Relaxed surfaces of Cs8Li4AlGa3As8 (C2)

Miller indices refer to the conventional cell with roughly a = 16.5 Å, b = 12.4 Å, c = 6.2 Å, beta = 90.0°. A slab's termination, or an adsorbate's site, needn't be the most stable one. Unless it was free, the lattice is the bulk crystal's, which may come from another functional.

A (100) slab (2 Al, 16 As, 16 Cs, 6 Ga and 8 Li atoms), relaxed in r2SCAN+rVV10:
48
Lattice="6.2312 0 0 0 12.3888 0 0 0 30.5093" pbc="T T F"
Cs 1.769 0.011 7.828
Cs 4.69 3.098 7.891
Cs 1.393 6.201 7.867
Cs 4.669 9.272 7.872
As 1.572 3.089 9.542
As 4.453 6.193 9.549
As 4.928 12.378 9.533
As 1.562 9.31 9.554
Li 3.131 1.47 10.936
Ga 0.017 1.622 10.938
Ga 3.136 4.546 10.937
Li 0.023 4.715 10.937
Li 0.024 7.671 10.936
Ga 3.137 7.845 10.937
Al 0.018 10.772 10.937
Li 3.132 10.917 10.936
As 4.696 3.09 12.341
As 1.828 6.194 12.333
As 4.709 9.309 12.328
As 1.33 12.378 12.35
Cs 4.47 0.006 13.996
Cs 1.576 3.099 13.954
Cs 4.909 6.202 13.966
Cs 1.6 9.277 13.971
Cs 1.37 0.007 16.543
Cs 4.678 3.082 16.539
Cs 1.809 6.201 16.513
Cs 4.703 9.294 16.555
As 4.45 0 18.176
As 1.57 3.114 18.182
As 4.949 6.184 18.159
As 1.583 9.284 18.168
Li 0.023 1.477 19.573
Ga 3.141 1.651 19.573
Al 0.03 4.578 19.573
Li 3.147 4.723 19.574
Li 3.148 7.664 19.573
Ga 0.031 7.816 19.572
Ga 3.142 10.741 19.572
Li 0.025 10.909 19.573
As 4.716 3.116 20.956
As 1.35 6.184 20.976
As 4.706 9.284 20.967
As 1.826 12.388 20.96
Cs 4.886 0.007 22.642
Cs 1.609 3.078 22.637
Cs 1.588 9.293 22.618
Cs 4.51 6.205 22.681

A (110) slab (2 Al, 16 As, 16 Cs, 6 Ga and 8 Li atoms), relaxed in r2SCAN+rVV10 with the first 24 atoms held:
48
Lattice="6.2312 0 0 0.0095 10.3185 0 0 0 34.7575" pbc="T T F"
As 4.698 2.12 13.24
Cs 1.368 7.151 13.155
Ga 3.125 0.152 13.595
Li 0.009 0.049 13.731
As 4.454 8.389 14.093
Cs 1.586 3.354 14.201
Cs 4.695 5.292 15.637
As 1.805 0.255 15.733
Li 0.019 8.594 16.094
Ga 3.135 8.493 16.229
As 1.574 6.518 16.568
Cs 4.892 1.501 16.659
Cs 1.791 3.416 18.098
As 4.695 8.719 18.22
Ga 0.019 6.738 18.567
Li 3.135 6.646 18.69
As 4.926 4.656 19.05
Cs 1.574 9.955 19.138
Cs 4.674 1.557 20.597
As 1.343 6.855 20.701
Li 3.135 4.878 21.044
Al 0.019 4.789 21.164
As 1.562 2.824 21.514
Cs 4.478 8.116 21.626
Cs 1.71 0.904 7.737
As 4.642 5.751 8.12
Cs 1.545 7.098 8.421
Li 3.204 3.835 8.914
Ga 5.864 3.961 8.959
As 4.857 1.756 9.119
Cs 4.661 8.878 10.474
As 1.337 3.978 10.713
Li 3.103 1.931 11.119
Al 6.229 1.854 11.219
As 1.554 10.226 11.529
Cs 4.421 5.321 11.821
Cs 1.33 9.943 22.96
As 4.703 5.033 23.221
Ga 3.126 3.092 23.532
Li 6.23 2.987 23.658
As 4.459 0.943 24.084
Cs 1.589 6.351 24.333
As 1.76 3.148 25.655
Ga 2.759 0.943 25.841
Li 0.1 1.08 25.866
Cs 4.675 8.137 26.392
As 1.534 9.477 26.671
Cs 4.834 4.025 26.985

A (100) slab (3 Al, 24 As, 24 Cs, 9 Ga and 12 Li atoms), relaxed in r2SCAN+rVV10 with the first 24 atoms held:
72
Lattice="6.2312 0 0 0 12.3888 0 0 0 38.7617" pbc="T T F"
Cs 1.801 6.2 16.442
Cs 1.377 0.007 16.462
Cs 4.683 3.085 16.456
Cs 4.705 9.294 16.465
As 4.464 0 18.015
As 1.571 3.113 18.019
As 4.936 6.183 18.006
As 1.583 9.286 18.004
Li 0.028 1.477 19.381
Ga 3.144 1.647 19.381
Al 0.028 4.572 19.381
Li 3.144 4.721 19.381
Li 3.144 7.665 19.381
Ga 0.028 7.819 19.381
Ga 3.144 10.743 19.381
Li 0.028 10.911 19.381
As 1.824 0 20.747
As 4.717 3.113 20.742
As 1.352 6.183 20.756
As 4.705 9.286 20.757
Cs 4.911 0.007 22.3
Cs 1.605 3.085 22.305
Cs 4.487 6.2 22.319
Cs 1.583 9.294 22.296
Cs 1.768 0.009 7.723
Cs 4.69 3.098 7.789
Cs 1.394 6.199 7.763
Cs 4.67 9.272 7.77
As 1.572 3.087 9.437
As 4.453 6.192 9.446
As 1.563 9.309 9.448
As 4.929 12.378 9.427
Li 3.131 1.465 10.832
Ga 0.016 1.622 10.833
Ga 3.136 4.544 10.832
Li 0.023 4.715 10.832
Li 0.025 7.67 10.832
Ga 3.137 7.845 10.832
Al 0.018 10.771 10.831
Li 3.131 10.92 10.83
As 4.696 3.089 12.236
As 1.828 6.193 12.226
As 4.709 9.309 12.221
As 1.331 12.378 12.242
Cs 4.474 0.007 13.89
Cs 1.577 3.099 13.851
Cs 4.905 6.201 13.861
Cs 1.601 9.275 13.865
Cs 1.815 0.007 24.871
Cs 4.711 3.099 24.911
Cs 1.383 6.201 24.901
Cs 4.687 9.275 24.897
As 1.592 3.089 26.526
As 4.46 6.193 26.535
As 1.579 9.309 26.54
As 4.957 12.378 26.52
Li 3.157 1.465 27.93
Ga 0.041 1.622 27.929
Ga 3.152 4.544 27.929
Li 0.033 4.715 27.929
Li 0.032 7.67 27.93
Ga 3.151 7.845 27.93
Al 0.039 10.771 27.931
Li 3.157 10.92 27.931
As 4.716 3.087 29.325
As 1.835 6.192 29.316
As 4.725 9.309 29.314
As 1.359 12.378 29.335
Cs 4.52 0.009 31.038
Cs 1.598 3.098 30.973
Cs 4.894 6.199 30.998
Cs 1.618 9.272 30.992
